Relaxed structures from a DFT study of interstitial O in amorphous In-Ga-Zn oxide (In:Ga:Zn = 2:1:2)

They can include metastable forms and reference structures, such as a clean host or a free molecule. Learned potentials proposed many of the starting structures, and made any amorphous part.

A periodic cell (Ga14In28O92Zn28), relaxed in r2SCAN:
162
Lattice="12.817 0 0 0 12.817 0 0 0 12.817" pbc="T T T"
In 3.561 1.749 0.09
O 2.179 5.918 0.146
Ga 3.206 7.463 0.148
Zn 8.319 7.96 0.055
Ga 0.674 12.72 0.097
O 2.282 8.994 0.176
O 5.841 8.967 0.404
Zn 10.658 10.963 0.638
O 8.869 9.652 0.725
O 7.046 11.774 0.651
O 7.583 6.293 0.778
O 11.93 9.455 0.849
O 2.385 3.34 0.855
O 11.894 12.483 0.886
O 2.12 0.538 1.023
O 12.223 2.786 1.061
Zn 10.966 7.802 1.177
Zn 11.031 4.385 1.342
O 4.095 11.125 1.315
O 9.14 1.396 1.376
O 12.031 6.099 1.412
Ga 5.814 10.53 1.397
Zn 5.855 7.287 1.453
Zn 11.132 1.206 1.646
O 5.034 1.771 1.743
Zn 3.009 5.077 1.794
O 3.931 7.099 1.844
Ga 1.035 2.934 1.979
Zn 8.228 12.463 2.014
Ga 2.952 12.218 2.266
Zn 0.174 9.718 2.442
O 9.736 11.25 2.53
O 1.315 11.265 2.545
O 9.683 7.849 2.632
O 4.248 0.933 2.691
Ga 8.842 9.576 2.687
O 7.01 10.127 2.742
O 7.301 3.733 2.778
In 8.19 5.725 2.778
O 9.92 4.229 2.926
O 4.435 4.509 2.945
Ga 5.609 3.107 2.976
O 1.309 4.66 2.977
O 1.161 8.208 3.098
In 0.281 6.42 3.203
O 6.471 7.06 3.326
Zn 3.078 8.341 3.298
In 8.785 2.301 3.364
O 1.221 2.014 3.544
O 10.698 1.211 3.565
O 7.675 0.472 3.654
O 4.287 9.67 3.968
O 12.07 10.286 4.169
In 10.746 11.975 4.204
O 2.838 12.465 4.15
Ga 1.046 11.653 4.336
In 4.906 5.958 4.352
In 6.306 9.127 4.375
Zn 12.325 1.706 4.52
Zn 10.169 7.66 4.542
In 3.477 1.613 4.683
O 5.449 2.401 4.663
Zn 1.185 3.781 4.723
O 8.956 6.088 4.747
O 8.691 9.238 4.662
O 11.787 6.16 4.77
O 3.241 7.017 4.803
In 10.356 4.49 5.005
O 12.582 12.73 5.147
Ga 7.449 12.354 5.217
O 12.188 3.396 5.417
O 8.804 2.971 5.45
O 6.175 11.024 5.546
In 3.828 11.057 5.5
O 2.646 3.192 5.725
O 6.327 5.217 5.653
O 1.69 10.589 5.699
O 9.257 11.954 5.707
Zn 6.82 3.273 5.765
Zn 7.618 6.77 5.886
In 12.753 9.478 6.032
O 6.206 8.062 6.136
O 10.916 8.236 6.287
O 3.906 0.284 6.415
In 9.581 9.966 6.478
O 7.282 0.798 6.572
In 3.012 7.621 6.789
O 0.908 7.788 6.76
In 12.153 6.43 6.899
O 11.143 1.579 7.12
In 9.123 1.517 7.171
O 10.707 4.79 7.167
O 3.859 9.616 7.161
O 11.476 10.801 7.152
Zn 12.127 12.677 7.164
O 3.849 5.774 7.317
Ga 11.971 3.239 7.415
In 5.47 1.147 7.504
O 0.626 4.563 7.488
In 6 9.693 7.484
O 5.993 3.245 7.583
In 2.704 4.053 7.616
In 5.881 5.401 7.733
Zn 2.564 0.659 7.81
O 7.885 6.343 7.828
O 8.132 9.916 7.977
O 0.746 0.568 8.168
O 5.793 11.668 8.303
O 3.499 2.298 8.424
In 9.17 4.857 8.58
O 8.69 2.923 8.696
O 2.75 7.822 9.014
In 2.854 9.96 9.037
Zn 7.651 11.594 9.017
O 12.322 6.463 9.092
O 6.077 8.286 9.092
Zn 11.555 10.154 9.057
O 8.93 0.217 9.154
In 8.215 8.081 9.233
O 12.031 3.367 9.329
O 0.737 9.879 9.273
O 2.902 12.075 9.257
O 10.278 8.74 9.381
Ga 0.391 4.825 9.506
Zn 0.876 7.892 9.522
O 5.876 1.266 9.587
O 2.264 4.888 9.702
O 5.341 5.139 9.694
In 4.903 3.123 9.799
O 11.626 11.925 9.835
Zn 7.778 1.739 9.885
Zn 3.746 6.304 9.879
In 0.856 12.331 9.984
In 4.876 12.147 10.149
O 9.156 6.088 10.229
Ga 10.171 12.718 10.547
In 10.972 7.258 10.607
O 4.125 10.195 10.774
O 6.908 11.534 10.863
In 5.599 8.719 11.089
O 7.766 8.879 11.207
O 10.378 1.533 11.425
In 12.115 2.677 11.392
O 0.073 7.738 11.386
O 0.66 1.102 11.453
O 3.901 3.23 11.548
O 0.222 4.562 11.459
O 4.336 7.145 11.559
Zn 2.343 4.343 11.734
O 7.477 1.94 11.783
O 1.268 11.266 11.89
O 9.618 11.566 11.86
O 4.574 0.199 12.002
Ga 8.038 10.648 12.089
Zn 8.861 5.515 12.154
Zn 6.477 0.382 12.27
Zn 0.536 9.425 12.294
O 10.081 7.069 12.458
Zn 3.16 10.646 12.468
Ga 9.072 2.261 12.574
Zn 0.3 6.192 12.608
O 9.805 3.946 12.654

A periodic cell (Ga14In28O92Zn28), relaxed in HSE06:
162
Lattice="12.817 0 0 0 12.817 0 0 0 12.817" pbc="T T T"
In 3.551 1.738 0.096
O 2.186 5.91 0.134
Ga 3.219 7.446 0.136
Zn 8.326 7.97 0.053
Ga 0.68 12.711 0.089
O 2.297 8.974 0.153
O 5.837 8.972 0.4
Zn 10.668 10.961 0.646
O 8.868 9.658 0.728
O 7.05 11.774 0.659
O 7.59 6.302 0.79
O 2.371 3.325 0.859
O 11.943 9.453 0.868
O 11.909 12.483 0.889
O 2.137 0.505 1.006
O 12.208 2.796 1.052
Zn 10.961 7.802 1.164
Zn 11.011 4.385 1.335
O 4.105 11.135 1.325
O 9.14 1.408 1.373
O 12.028 6.096 1.404
Ga 5.82 10.53 1.392
Zn 5.86 7.292 1.455
Zn 11.134 1.207 1.636
O 4.987 1.77 1.767
Zn 3.003 5.063 1.789
O 3.934 7.098 1.834
Ga 1.008 2.957 1.972
Zn 8.241 12.469 2.019
Ga 2.958 12.221 2.285
Zn 0.19 9.718 2.466
O 9.736 11.242 2.533
O 9.689 7.856 2.627
O 1.334 11.264 2.579
O 4.227 0.955 2.7
Ga 8.842 9.572 2.69
O 7.005 10.106 2.74
O 7.302 3.728 2.787
In 8.18 5.718 2.781
O 9.91 4.233 2.934
O 4.453 4.526 2.931
Ga 5.606 3.114 2.962
O 1.303 4.673 2.977
O 1.161 8.181 3.094
In 0.258 6.414 3.193
O 6.474 7.059 3.33
Zn 3.078 8.329 3.31
In 8.791 2.3 3.363
O 1.162 2.023 3.521
O 10.681 1.191 3.555
O 7.685 0.478 3.661
O 4.28 9.676 3.99
O 12.078 10.287 4.185
In 10.754 11.962 4.193
O 2.843 12.481 4.176
In 4.917 5.969 4.327
In 6.296 9.149 4.382
Ga 1.052 11.669 4.357
Zn 12.292 1.706 4.51
Zn 10.153 7.66 4.542
O 5.456 2.4 4.64
In 3.517 1.599 4.723
Zn 1.176 3.747 4.708
O 8.941 6.085 4.744
O 8.7 9.23 4.661
O 11.786 6.157 4.769
O 3.282 7.027 4.83
In 10.35 4.504 5.001
O 12.569 12.731 5.143
Ga 7.478 12.345 5.215
O 8.809 2.981 5.443
O 12.167 3.398 5.417
O 6.18 11.039 5.546
In 3.82 11.053 5.513
O 2.64 3.172 5.718
Zn 6.82 3.28 5.733
O 6.299 5.224 5.654
O 1.687 10.599 5.713
O 9.272 11.911 5.673
Zn 7.598 6.765 5.894
In 12.755 9.487 6.039
O 6.228 8.1 6.133
O 10.925 8.236 6.284
O 3.933 0.283 6.441
In 9.586 9.955 6.47
O 7.33 0.77 6.588
O 0.913 7.792 6.738
In 3.015 7.624 6.801
In 12.159 6.441 6.889
O 11.132 1.593 7.134
In 9.122 1.571 7.187
O 10.7 4.809 7.166
O 3.866 9.621 7.172
O 11.473 10.791 7.154
Zn 12.123 12.684 7.156
O 3.84 5.777 7.35
Ga 11.96 3.26 7.402
In 5.516 1.113 7.504
O 5.993 3.202 7.535
O 0.62 4.578 7.471
In 6.011 9.707 7.485
In 2.685 4.064 7.597
In 5.866 5.335 7.724
O 7.844 6.33 7.839
Zn 2.584 0.665 7.854
O 8.147 9.92 7.97
O 0.759 0.505 8.174
O 5.808 11.67 8.316
O 3.462 2.334 8.428
In 9.161 4.885 8.567
O 8.677 2.96 8.698
O 2.75 7.834 9.007
In 2.865 9.96 9.043
Zn 7.67 11.599 9.023
O 12.322 6.468 9.083
O 6.093 8.328 9.102
Zn 11.55 10.162 9.054
O 8.934 0.239 9.175
In 8.209 8.098 9.237
O 12.055 3.362 9.31
O 0.75 9.886 9.275
O 2.918 12.066 9.28
O 10.268 8.739 9.385
Ga 0.388 4.832 9.496
Zn 0.879 7.899 9.529
O 5.864 1.277 9.578
O 2.251 4.894 9.697
O 5.331 5.085 9.677
In 4.852 3.094 9.808
Zn 7.772 1.755 9.887
Zn 3.752 6.294 9.858
O 11.62 11.918 9.861
In 0.854 12.295 9.985
O 9.162 6.101 10.21
In 4.888 12.139 10.158
In 10.968 7.264 10.594
Ga 10.172 12.728 10.562
O 4.137 10.196 10.777
O 6.918 11.544 10.87
In 5.601 8.722 11.092
O 7.761 8.888 11.21
O 0.658 1.081 11.441
O 10.391 1.549 11.43
In 12.137 2.655 11.352
O 0.211 4.543 11.447
O 0.058 7.728 11.382
O 4.346 7.145 11.541
O 3.875 3.208 11.555
Zn 2.327 4.332 11.728
O 7.489 1.94 11.784
O 1.266 11.255 11.89
O 9.618 11.577 11.873
O 4.59 0.224 11.986
Zn 8.85 5.528 12.141
Ga 8.044 10.654 12.097
Zn 6.489 0.378 12.265
Zn 0.54 9.407 12.31
O 10.079 7.078 12.437
Zn 3.161 10.636 12.479
Ga 9.075 2.272 12.574
Zn 0.304 6.176 12.599
O 9.765 3.962 12.668

A periodic cell (Ga14In28O92Zn28, charge -1, net moment 1 μB), relaxed in r2SCAN:
162
Lattice="12.817 0 0 0 12.817 0 0 0 12.817" pbc="T T T"
Zn 8.419 7.888 0.061
O 2.217 5.915 0.175
Ga 3.258 7.448 0.183
In 3.655 1.843 0.307
O 2.279 8.961 0.273
O 5.794 9.064 0.42
Zn 10.582 10.846 0.614
O 6.985 11.814 0.633
O 8.811 9.618 0.748
O 7.62 6.253 0.777
O 11.791 12.377 0.824
O 2.236 3.344 0.863
O 11.916 9.39 0.879
O 1.834 0.662 1.016
O 12.168 2.608 0.963
Zn 11.022 7.701 1.248
O 5.617 1.986 1.278
O 4.031 11.266 1.339
O 9.069 1.371 1.371
Zn 11.131 4.301 1.38
Zn 5.912 7.351 1.421
Ga 5.742 10.595 1.447
O 12.118 6.032 1.493
Zn 11.028 1.086 1.608
Ga 1.04 2.32 1.738
Zn 2.9 4.974 1.842
O 4.001 7.161 1.877
Zn 8.199 12.41 2.028
Ga 2.865 12.352 2.285
Zn 0.171 9.758 2.447
O 3.825 1.276 2.47
O 9.714 11.209 2.527
O 9.666 7.802 2.633
O 1.256 11.353 2.556
Ga 8.812 9.542 2.708
Ga 5.651 3.027 2.803
O 4.52 4.474 2.772
In 8.222 5.723 2.785
O 6.989 10.177 2.764
O 7.338 3.769 2.915
O 9.972 4.195 2.929
O 1.167 8.307 3.2
O 1.608 4.948 3.298
In 0.341 6.483 3.307
O 6.52 7.094 3.297
Zn 3.1 8.386 3.278
In 8.78 2.282 3.371
O 10.66 1.159 3.537
O 1.078 2.027 3.508
O 7.681 0.434 3.667
O 4.302 9.768 3.9
In 4.908 5.928 4.18
O 12.056 10.276 4.182
In 10.72 11.935 4.203
O 2.809 12.487 4.18
In 6.274 9.117 4.372
Ga 1.022 11.674 4.368
Zn 12.239 1.709 4.53
O 5.482 2.322 4.506
Zn 10.153 7.631 4.565
In 3.537 1.603 4.666
Zn 1.19 3.727 4.654
O 8.705 9.219 4.653
O 8.94 6.062 4.776
O 11.749 6.169 4.789
O 3.423 7.146 4.811
In 10.351 4.476 5.014
Ga 7.457 12.315 5.227
O 12.532 12.732 5.152
O 12.174 3.384 5.44
O 8.805 2.946 5.459
In 3.818 11.057 5.503
Zn 6.782 3.248 5.644
O 6.26 5.2 5.594
O 6.175 11.006 5.573
O 1.677 10.602 5.715
O 9.258 11.909 5.715
O 2.54 3.011 5.778
Zn 7.566 6.722 5.896
In 12.763 9.449 6.025
O 6.245 8.087 6.145
O 10.917 8.221 6.31
O 3.932 0.267 6.417
In 9.579 9.932 6.493
O 7.288 0.747 6.579
O 0.93 7.743 6.703
In 3.042 7.591 6.793
In 12.153 6.41 6.91
In 9.087 1.524 7.18
O 11.109 1.562 7.159
O 10.688 4.777 7.184
O 3.86 9.616 7.152
O 11.478 10.772 7.157
Zn 12.095 12.657 7.15
O 3.8 5.709 7.301
Ga 11.953 3.226 7.424
O 5.97 3.151 7.454
O 0.607 4.542 7.515
In 6 9.705 7.491
In 5.492 1.065 7.554
In 2.667 4 7.612
In 5.825 5.266 7.68
Zn 2.569 0.649 7.798
O 7.818 6.271 7.849
O 8.137 9.873 7.989
O 0.74 0.518 8.13
O 5.764 11.683 8.35
O 3.458 2.283 8.483
In 9.141 4.819 8.588
O 8.651 2.887 8.727
O 2.771 7.811 9.005
In 2.874 9.961 9.032
Zn 11.539 10.099 9.048
O 12.345 6.464 9.095
O 6.051 8.313 9.099
Zn 7.62 11.502 9.079
O 8.863 0.149 9.203
In 8.18 8.024 9.249
O 0.745 9.866 9.245
O 11.996 3.37 9.342
O 2.911 12.08 9.265
O 10.267 8.685 9.385
Ga 0.385 4.812 9.525
Zn 0.909 7.877 9.545
O 5.851 1.26 9.633
O 2.253 4.882 9.733
O 5.306 5.059 9.659
Zn 7.754 1.689 9.925
In 4.817 3.067 9.894
Zn 3.773 6.298 9.912
O 11.594 11.848 9.868
In 0.839 12.265 9.926
O 9.183 6.034 10.246
In 4.88 12.154 10.264
In 10.988 7.221 10.612
Ga 10.134 12.651 10.563
O 4.032 10.204 10.821
O 6.744 11.108 10.812
In 5.625 8.831 11.087
O 7.796 8.713 11.245
O 0.532 1.031 11.363
O 10.328 1.478 11.412
In 12.046 2.663 11.387
O 0.098 7.706 11.397
O 0.187 4.552 11.478
O 4.367 7.205 11.557
O 3.879 3.262 11.653
O 7.465 1.972 11.794
Zn 2.296 4.327 11.758
O 9.524 11.497 11.848
O 1.243 11.211 11.891
O 4.531 0.283 12.059
Ga 7.943 10.596 12.131
Zn 8.906 5.458 12.169
Zn 0.543 9.366 12.34
O 10.17 6.989 12.493
Zn 3.123 10.614 12.529
Ga 9.066 2.249 12.572
Zn 0.331 6.17 12.649
Zn 6.329 0.702 12.707
O 9.881 3.899 12.659
Ga 0.533 12.656 12.801

A periodic cell (Ga14In28O92Zn28, charge -1, net moment 1 μB), relaxed in HSE06:
162
Lattice="12.817 0 0 0 12.817 0 0 0 12.817" pbc="T T T"
Zn 8.421 7.903 0.057
O 2.222 5.903 0.176
Ga 3.267 7.429 0.177
O 2.289 8.94 0.237
In 3.64 1.825 0.303
O 5.803 9.069 0.412
Zn 10.589 10.842 0.622
O 6.987 11.821 0.649
O 7.624 6.267 0.791
O 8.804 9.628 0.751
O 11.806 12.373 0.833
O 12.162 2.603 0.939
O 2.233 3.326 0.872
O 11.927 9.387 0.893
O 1.836 0.65 1.017
Zn 11.015 7.697 1.235
O 5.58 1.99 1.284
O 4.037 11.263 1.342
O 9.066 1.382 1.369
Zn 11.112 4.293 1.372
Zn 5.915 7.358 1.429
Ga 5.751 10.596 1.439
O 12.114 6.025 1.488
Zn 11.023 1.085 1.593
Ga 1.024 2.302 1.718
Zn 2.884 4.951 1.853
O 4.006 7.18 1.871
Zn 8.21 12.417 2.037
Ga 2.879 12.349 2.297
O 3.831 1.274 2.468
Zn 0.184 9.763 2.467
O 9.713 11.201 2.531
O 9.666 7.807 2.625
O 1.278 11.354 2.583
Ga 8.808 9.537 2.712
Ga 5.644 3.039 2.793
O 4.529 4.493 2.771
In 8.207 5.718 2.79
O 6.98 10.154 2.763
O 7.336 3.765 2.922
O 9.965 4.193 2.938
O 1.164 8.284 3.185
O 1.62 4.982 3.328
In 0.323 6.477 3.298
O 6.515 7.091 3.309
Zn 3.098 8.377 3.293
In 8.785 2.284 3.368
O 10.644 1.142 3.526
O 1.021 2.039 3.483
O 7.693 0.442 3.677
O 4.29 9.775 3.93
In 4.909 5.939 4.174
O 12.066 10.282 4.193
In 10.73 11.925 4.191
O 2.821 12.508 4.195
In 6.257 9.134 4.379
Ga 1.031 11.695 4.383
Zn 12.206 1.714 4.521
O 5.487 2.318 4.484
Zn 1.184 3.705 4.63
Zn 10.139 7.631 4.563
In 3.572 1.594 4.696
O 8.718 9.21 4.651
O 8.927 6.059 4.771
O 11.748 6.171 4.79
O 3.455 7.158 4.837
In 10.348 4.491 5.009
O 12.523 12.736 5.146
Ga 7.488 12.305 5.227
O 12.155 3.389 5.439
O 8.809 2.959 5.451
In 3.811 11.059 5.519
Zn 6.78 3.261 5.609
O 6.236 5.208 5.599
O 6.182 11.02 5.573
O 1.676 10.616 5.721
O 9.275 11.867 5.681
O 2.549 3.011 5.755
Zn 7.548 6.718 5.902
In 12.765 9.463 6.029
O 6.268 8.123 6.142
O 10.928 8.225 6.306
O 3.951 0.266 6.439
In 9.585 9.921 6.484
O 7.341 0.717 6.599
O 0.93 7.756 6.692
In 3.04 7.596 6.803
In 12.157 6.425 6.902
Zn 12.089 12.665 7.142
In 9.086 1.585 7.187
O 11.1 1.579 7.168
O 10.68 4.794 7.186
O 3.866 9.622 7.165
O 11.477 10.763 7.16
O 3.795 5.713 7.319
O 5.958 3.113 7.403
Ga 11.942 3.248 7.412
In 5.538 1.03 7.542
O 0.601 4.558 7.499
In 6.011 9.717 7.491
In 2.647 4.016 7.582
In 5.811 5.211 7.674
Zn 2.585 0.651 7.843
O 7.784 6.261 7.857
O 8.152 9.875 7.982
O 0.752 0.448 8.135
O 5.784 11.683 8.358
O 3.4 2.324 8.485
In 9.13 4.845 8.577
O 8.629 2.923 8.725
O 2.771 7.82 8.998
In 2.886 9.96 9.04
Zn 11.534 10.107 9.049
O 12.342 6.465 9.087
O 6.069 8.348 9.104
Zn 7.643 11.502 9.085
O 8.865 0.169 9.23
O 12.024 3.361 9.326
In 8.177 8.041 9.251
O 0.76 9.87 9.259
O 2.926 12.068 9.289
O 10.261 8.682 9.389
Ga 0.383 4.816 9.517
O 5.828 1.271 9.613
O 5.292 5.01 9.64
Zn 0.911 7.88 9.551
O 2.24 4.896 9.733
Zn 7.74 1.698 9.924
In 4.76 3.042 9.891
Zn 3.776 6.286 9.897
O 11.589 11.841 9.895
In 0.837 12.229 9.93
O 9.188 6.042 10.231
In 4.895 12.145 10.267
In 10.983 7.222 10.6
Ga 10.135 12.66 10.58
O 4.053 10.199 10.817
O 6.761 11.135 10.823
In 5.627 8.821 11.09
O 7.79 8.723 11.241
O 0.537 1.006 11.356
O 10.342 1.492 11.42
In 12.074 2.637 11.357
O 0.083 7.691 11.394
O 0.179 4.53 11.468
O 4.375 7.198 11.547
O 3.846 3.23 11.649
O 7.472 1.964 11.795
Zn 2.285 4.321 11.756
O 1.245 11.201 11.895
O 9.528 11.506 11.863
O 4.535 0.29 12.045
Ga 7.947 10.609 12.14
Zn 8.895 5.472 12.162
Zn 0.543 9.347 12.35
O 10.163 7 12.473
Zn 3.127 10.599 12.527
Ga 9.065 2.257 12.57
Zn 0.334 6.151 12.643
Zn 6.323 0.702 12.707
O 9.837 3.913 12.681
Ga 0.539 12.643 12.799

A periodic cell (Ga14In28O92Zn28, charge -2), relaxed in r2SCAN:
162
Lattice="12.817 0 0 0 12.817 0 0 0 12.817" pbc="T T T"
Zn 8.432 7.879 0.057
O 2.221 5.916 0.194
Ga 3.267 7.445 0.191
O 2.288 8.961 0.266
In 3.779 1.89 0.449
O 5.788 9.097 0.42
Zn 10.58 10.835 0.601
O 6.98 11.837 0.628
O 8.802 9.612 0.743
O 7.625 6.25 0.78
O 11.777 12.372 0.791
O 12.168 2.596 0.932
O 2.224 3.351 0.899
O 11.919 9.385 0.893
O 1.805 0.652 0.979
O 5.784 2.251 1.093
Zn 11.031 7.692 1.262
O 9.072 1.386 1.357
Zn 11.148 4.289 1.372
Zn 5.923 7.387 1.421
Ga 5.722 10.635 1.449
O 3.998 11.282 1.374
O 12.136 6.025 1.507
Zn 11.033 1.08 1.598
Ga 1.045 2.269 1.72
Zn 2.895 4.954 1.866
O 4.017 7.184 1.886
Zn 8.2 12.422 2.017
Ga 2.839 12.42 2.319
O 3.718 1.276 2.527
Zn 0.154 9.783 2.479
O 9.705 11.206 2.504
O 9.656 7.798 2.629
O 1.215 11.391 2.6
Ga 5.669 2.991 2.732
Ga 8.799 9.542 2.7
O 4.532 4.465 2.765
In 8.22 5.733 2.796
O 6.978 10.188 2.758
O 9.981 4.199 2.916
O 7.331 3.808 3.067
O 1.174 8.318 3.182
In 0.359 6.489 3.319
O 6.527 7.114 3.292
Zn 3.103 8.403 3.284
In 8.78 2.288 3.354
O 1.673 4.997 3.383
O 10.639 1.133 3.524
O 0.969 2.034 3.494
O 7.686 0.433 3.663
O 4.304 9.775 3.915
In 4.9 5.931 4.147
O 11.96 10.184 4.191
In 10.716 11.903 4.184
O 2.798 12.451 4.25
In 6.271 9.123 4.373
Ga 1.051 11.698 4.416
O 5.506 2.309 4.462
In 3.557 1.601 4.623
Zn 12.184 1.693 4.552
Zn 1.181 3.691 4.635
Zn 10.157 7.643 4.564
O 8.702 9.218 4.644
O 8.944 6.071 4.788
O 11.749 6.179 4.785
O 3.451 7.174 4.821
In 10.355 4.483 5.005
Ga 7.46 12.31 5.22
O 12.5 12.699 5.156
O 8.835 2.943 5.446
O 12.162 3.382 5.447
Zn 6.795 3.308 5.534
In 3.823 11.056 5.525
O 6.242 5.245 5.591
O 6.179 11.005 5.576
O 1.652 10.57 5.739
O 9.261 11.894 5.698
O 2.522 2.966 5.775
Zn 7.563 6.734 5.904
In 12.742 9.432 6.028
O 6.265 8.112 6.155
O 10.897 8.201 6.336
O 3.962 0.272 6.421
In 9.572 9.927 6.489
O 7.309 0.701 6.603
O 0.928 7.727 6.698
In 3.044 7.589 6.801
In 12.151 6.401 6.913
In 9.093 1.535 7.142
O 11.12 1.554 7.156
O 10.687 4.781 7.186
O 3.859 9.615 7.164
O 11.466 10.757 7.168
Zn 12.085 12.639 7.16
O 3.796 5.701 7.307
O 6.058 3.155 7.378
Ga 11.95 3.226 7.424
In 5.506 1.111 7.529
O 0.607 4.542 7.511
In 6.002 9.714 7.504
In 2.663 3.99 7.592
In 5.82 5.231 7.678
Zn 2.59 0.649 7.785
O 7.806 6.268 7.859
O 8.143 9.866 7.998
O 0.757 0.501 8.101
O 5.76 11.677 8.369
O 3.498 2.292 8.453
In 9.134 4.821 8.584
O 8.704 2.879 8.708
O 2.777 7.807 9.014
In 2.885 9.965 9.048
O 12.351 6.462 9.1
O 6.045 8.313 9.104
Zn 11.536 10.085 9.055
Zn 7.616 11.506 9.079
O 8.882 0.128 9.188
O 0.75 9.859 9.234
O 12.01 3.368 9.34
In 8.174 8.022 9.255
O 2.92 12.087 9.268
O 10.267 8.675 9.404
Ga 0.396 4.81 9.525
O 5.857 1.272 9.608
Zn 0.915 7.878 9.551
O 2.256 4.87 9.733
O 5.295 5.017 9.657
Zn 7.771 1.677 9.867
Zn 3.771 6.276 9.924
O 11.599 11.838 9.858
In 0.846 12.258 9.906
In 4.786 3.037 9.955
O 9.187 6.022 10.252
In 4.89 12.176 10.293
In 10.992 7.205 10.619
Ga 10.139 12.642 10.559
O 4.025 10.218 10.84
O 6.739 11.076 10.809
In 5.621 8.844 11.09
O 7.79 8.69 11.249
O 0.514 1.02 11.321
O 10.352 1.46 11.411
In 12.051 2.662 11.387
O 0.1 7.708 11.402
O 0.182 4.561 11.481
O 4.373 7.203 11.56
O 7.525 1.957 11.713
O 3.794 3.206 11.664
Zn 2.256 4.295 11.799
O 9.522 11.477 11.834
O 1.235 11.2 11.878
O 4.569 0.315 12.082
Ga 7.929 10.603 12.143
Zn 8.903 5.449 12.178
Zn 0.547 9.364 12.356
Ga 9.08 2.249 12.546
O 10.182 6.977 12.504
O 9.899 3.898 12.645
Zn 3.117 10.637 12.554
Zn 6.361 0.794 12.748
Zn 0.34 6.179 12.658
Ga 0.522 12.658 12.767

A periodic cell (Ga14In28O92Zn28, charge -2), relaxed in HSE06:
162
Lattice="12.817 0 0 0 12.817 0 0 0 12.817" pbc="T T T"
Zn 8.436 7.894 0.049
O 2.23 5.905 0.192
Ga 3.276 7.43 0.185
O 2.297 8.941 0.234
O 5.8 9.105 0.411
In 3.765 1.866 0.452
Zn 10.585 10.834 0.611
O 6.983 11.848 0.643
O 8.795 9.623 0.745
O 7.631 6.266 0.794
O 11.786 12.371 0.792
O 12.17 2.593 0.915
O 2.23 3.336 0.911
O 11.928 9.384 0.905
O 1.799 0.641 0.975
O 5.75 2.257 1.091
Zn 11.024 7.691 1.249
O 9.074 1.396 1.358
Zn 11.14 4.282 1.37
Zn 5.927 7.396 1.429
Ga 5.729 10.639 1.44
O 4.001 11.275 1.381
O 12.134 6.025 1.5
Zn 11.034 1.081 1.59
Ga 1.04 2.254 1.707
Zn 2.882 4.936 1.879
O 4.023 7.203 1.879
Zn 8.21 12.429 2.03
Ga 2.839 12.409 2.332
O 3.687 1.267 2.532
Zn 0.164 9.782 2.499
O 9.705 11.199 2.511
O 9.655 7.802 2.621
O 1.225 11.394 2.626
Ga 5.672 3.02 2.714
Ga 8.795 9.539 2.704
O 4.544 4.493 2.766
In 8.213 5.737 2.799
O 6.969 10.169 2.757
O 9.983 4.198 2.927
O 7.342 3.809 3.053
O 1.172 8.295 3.171
In 0.342 6.484 3.312
O 6.525 7.115 3.304
Zn 3.103 8.391 3.301
In 8.789 2.291 3.351
O 1.662 5.013 3.392
O 10.629 1.118 3.517
O 0.927 2.043 3.475
O 7.703 0.443 3.677
O 4.294 9.773 3.952
In 4.908 5.945 4.147
O 11.972 10.193 4.206
In 10.723 11.895 4.177
O 2.804 12.454 4.272
O 5.507 2.309 4.425
In 6.26 9.142 4.38
Ga 1.054 11.71 4.435
Zn 12.162 1.696 4.545
In 3.582 1.591 4.63
Zn 1.179 3.674 4.616
Zn 10.146 7.644 4.563
O 8.715 9.212 4.642
O 8.935 6.07 4.784
O 11.75 6.181 4.787
O 3.47 7.171 4.845
In 10.355 4.498 5.001
Ga 7.487 12.306 5.225
O 12.492 12.702 5.155
O 8.836 2.959 5.436
O 12.146 3.385 5.448
Zn 6.782 3.312 5.502
In 3.815 11.056 5.541
O 6.224 5.248 5.598
O 6.188 11.019 5.578
O 2.543 2.973 5.747
O 1.647 10.573 5.747
O 9.274 11.857 5.672
Zn 7.548 6.726 5.913
In 12.741 9.442 6.037
O 6.289 8.144 6.151
O 10.907 8.204 6.334
O 3.98 0.274 6.434
In 9.576 9.918 6.482
O 7.352 0.683 6.622
O 0.927 7.736 6.692
In 3.041 7.589 6.81
In 12.157 6.412 6.907
In 9.087 1.6 7.145
O 11.105 1.571 7.169
O 10.682 4.796 7.188
O 3.865 9.62 7.175
O 11.461 10.75 7.172
Zn 12.075 12.649 7.154
O 6.04 3.121 7.331
O 3.794 5.702 7.326
Ga 11.942 3.245 7.416
In 5.54 1.078 7.524
O 0.606 4.551 7.498
In 6.011 9.726 7.503
In 2.651 3.999 7.561
In 5.809 5.18 7.673
Zn 2.604 0.648 7.817
O 7.778 6.258 7.87
O 8.157 9.869 7.99
O 0.767 0.441 8.102
O 3.454 2.322 8.448
O 5.776 11.678 8.378
In 9.13 4.846 8.576
O 8.672 2.916 8.705
O 2.778 7.815 9.006
O 12.352 6.459 9.094
O 6.061 8.347 9.107
In 2.894 9.963 9.054
Zn 11.531 10.092 9.057
Zn 7.634 11.506 9.085
O 8.88 0.145 9.22
O 0.763 9.862 9.243
O 12.036 3.361 9.327
In 8.171 8.039 9.256
O 2.931 12.076 9.287
O 10.261 8.668 9.405
Ga 0.4 4.812 9.519
O 5.836 1.284 9.595
O 5.285 4.974 9.642
Zn 0.917 7.879 9.554
O 2.249 4.879 9.734
Zn 7.758 1.688 9.871
In 4.731 3.016 9.949
Zn 3.775 6.266 9.911
O 11.595 11.832 9.884
In 0.845 12.23 9.905
O 9.196 6.025 10.241
In 4.902 12.168 10.297
In 10.989 7.205 10.607
Ga 10.141 12.651 10.575
O 4.043 10.213 10.833
O 6.752 11.093 10.818
In 5.625 8.839 11.091
O 7.785 8.694 11.242
O 0.517 0.998 11.308
O 10.366 1.476 11.416
In 12.079 2.64 11.363
O 0.086 7.696 11.399
O 0.179 4.54 11.473
O 4.382 7.2 11.551
O 7.536 1.959 11.72
O 3.753 3.155 11.654
Zn 2.252 4.286 11.8
O 9.523 11.488 11.849
O 1.235 11.191 11.878
O 4.578 0.312 12.076
Zn 8.898 5.461 12.174
Ga 7.93 10.618 12.153
Zn 0.547 9.35 12.363
Ga 9.087 2.257 12.547
O 10.177 6.989 12.484
Zn 3.12 10.622 12.551
Zn 6.36 0.807 12.75
O 9.868 3.911 12.667
Zn 0.348 6.163 12.651
Ga 0.523 12.648 12.759
